Relaxed crystal structures

Mo6C5 (P63/mmc), relaxed in r2SCAN:
{"group": "P6_3/mmc", "cell": {"a": 2.9, "c": 32.992}, "sites": [["Mo", "4f", "1/3", "2/3", 0.7073], ["Mo", "4f", "1/3", "2/3", 0.6218], ["Mo", "4f", "1/3", "2/3", 0.5368], ["C", "2c", "1/3", "2/3", 0.25], ["C", "4f", "1/3", "2/3", 0.1642], ["C", "4f", "1/3", "2/3", 0.0782]]}

Mo4Ga2C3 (P-6m2), relaxed in r2SCAN:
{"group": "P-6m2", "cell": {"a": 2.907, "c": 15.255}, "sites": [["Mo", "2g", 0, 0, 0.0923], ["Mo", "2g", 0, 0, 0.2754], ["Ga", "2h", "1/3", "2/3", 0.4189], ["C", "1c", "1/3", "2/3", 0], ["C", "2h", "1/3", "2/3", 0.1869]]}

MoC (Immm), relaxed in r2SCAN:
{"group": "Immm", "cell": {"a": 2.901, "b": 2.841, "c": 30.482}, "sites": [["Mo", "4i", 0, 0, 0.4489], ["Mo", "4j", 0.5, 0, 0.367], ["Mo", "4i", 0, 0, 0.2856], ["C", "4i", 0, 0, 0.0237], ["C", "4j", 0.5, 0, 0.1052], ["C", "4i", 0, 0, 0.1888]]}

MoC (Fmmm), no spin, relaxed in r2SCAN:
{"group": "Fmmm", "cell": {"a": 5.758, "b": 5.666, "c": 26.357}, "sites": [["Mo", "16j", 0.25, 0.25, 0.0591], ["Mo", "16m", 0, 0.2452, 0.1535], ["Mo", "8f", 0.25, 0.25, 0.25], ["C", "8i", 0, 0, 0.0275], ["C", "8i", 0, 0, 0.4727], ["C", "16n", 0.2536, 0, 0.1223], ["C", "8i", 0, 0, 0.2183]]}

MoC (Immm), relaxed in PBEsol:
{"group": "Immm", "cell": {"a": 2.884, "b": 2.853, "c": 20.049}, "sites": [["Mo", "4i", 0, 0, 0.4233], ["Mo", "4j", 0.5, 0, 0.302], ["C", "4i", 0, 0, 0.0361], ["C", "4j", 0.5, 0, 0.1597]]}

MoC (Immm), relaxed in r2SCAN:
{"group": "Immm", "cell": {"a": 2.905, "b": 2.826, "c": 80.984}, "sites": [["Mo", "4i", 0, 0, 0.4807], ["Mo", "4j", 0.5, 0, 0.4498], ["Mo", "4i", 0, 0, 0.4188], ["Mo", "4j", 0.5, 0, 0.3877], ["Mo", "4i", 0, 0, 0.3565], ["Mo", "4j", 0.5, 0, 0.3254], ["Mo", "4i", 0, 0, 0.2943], ["Mo", "4j", 0.5, 0, 0.2635], ["C", "4i", 0, 0, 0.0089], ["C", "4j", 0.5, 0, 0.0397], ["C", "4i", 0, 0, 0.0709], ["C", "4j", 0.5, 0, 0.102], ["C", "4i", 0, 0, 0.1331], ["C", "4j", 0.5, 0, 0.1642], ["C", "4i", 0, 0, 0.1954], ["C", "4j", 0.5, 0, 0.2268]]}

MoC (Immm), relaxed in PBEsol:
{"group": "Immm", "cell": {"a": 2.854, "b": 2.876, "c": 29.955}, "sites": [["Mo", "4i", 0, 0, 0.4486], ["Mo", "4j", 0.5, 0, 0.1342], ["Mo", "4i", 0, 0, 0.2154], ["C", "4i", 0, 0, 0.0242], ["C", "4j", 0.5, 0, 0.3939], ["C", "4i", 0, 0, 0.3095]]}

MoGa2 (Fddd), relaxed in r2SCAN:
{"group": "Fddd", "origin": 1, "cell": {"a": 8.338, "b": 4.961, "c": 8.781}, "sites": [["Mo", "8a", 0, 0, 0], ["Ga", "16e", 0.3329, 0, 0]]}
